Relaxed crystal structures

Pr3P2 (R-3m), relaxed in r2SCAN+rVV10:
{"group": "R-3m", "cell": {"a": 4.175, "c": 29.622}, "sites": [["Pr", "3a", 0, 0, 0], ["Pr", "6c", 0, 0, 0.222], ["P", "6c", 0, 0, 0.3923]]}

Pr2CCl2 (R-3m), relaxed in r2SCAN+rVV10:
{"group": "R-3m", "cell": {"a": 3.92, "c": 28.092}, "sites": [["C", "3a", 0, 0, 0], ["Pr", "6c", 0, 0, 0.3849], ["Cl", "6c", 0, 0, 0.2184]]}

Al2CCl2 (R-3m), relaxed in r2SCAN+rVV10:
{"group": "R-3m", "cell": {"a": 3.272, "c": 27.342}, "sites": [["C", "3a", 0, 0, 0], ["Al", "6c", 0, 0, 0.2972], ["Cl", "6c", 0, 0, 0.2221]]}

LiC4 (R-3m), relaxed in r2SCAN+rVV10:
{"group": "R-3m", "cell": {"a": 2.513, "c": 20.142}, "sites": [["Li", "3a", 0, 0, 0], ["C", "6c", 0, 0, 0.4206], ["C", "6c", 0, 0, 0.2457]]}

Sc2CCl2 (R-3m), relaxed in rev-vdW-DF2:
{"group": "R-3m", "cell": {"a": 3.421, "c": 26.525}, "sites": [["C", "3a", 0, 0, 0], ["Sc", "6c", 0, 0, 0.3796], ["Cl", "6c", 0, 0, 0.2243]]}

Hf2CCl2 (R-3m), relaxed in rev-vdW-DF2:
{"group": "R-3m", "cell": {"a": 3.385, "c": 26.878}, "sites": [["C", "3a", 0, 0, 0], ["Hf", "6c", 0, 0, 0.3768], ["Cl", "6c", 0, 0, 0.2236]]}

Ti2BCl2 (R-3m), relaxed in r2SCAN+rVV10:
{"group": "R-3m", "cell": {"a": 3.273, "c": 26.121}, "sites": [["B", "3a", 0, 0, 0], ["Ti", "6c", 0, 0, 0.3786], ["Cl", "6c", 0, 0, 0.2257]]}

Sc2NCl2 (P-3m1), relaxed in r2SCAN+rVV10:
{"group": "P-3m1", "cell": {"a": 3.344, "c": 8.805}, "sites": [["N", "1a", 0, 0, 0], ["Sc", "2d", "1/3", "2/3", 0.1343], ["Cl", "2d", "2/3", "1/3", 0.3246]]}

Sc2NCl2 (R-3m), relaxed in r2SCAN+rVV10:
{"group": "R-3m", "cell": {"a": 3.298, "c": 27.136}, "sites": [["N", "3a", 0, 0, 0], ["Sc", "6c", 0, 0, 0.3784], ["Cl", "6c", 0, 0, 0.1093]]}
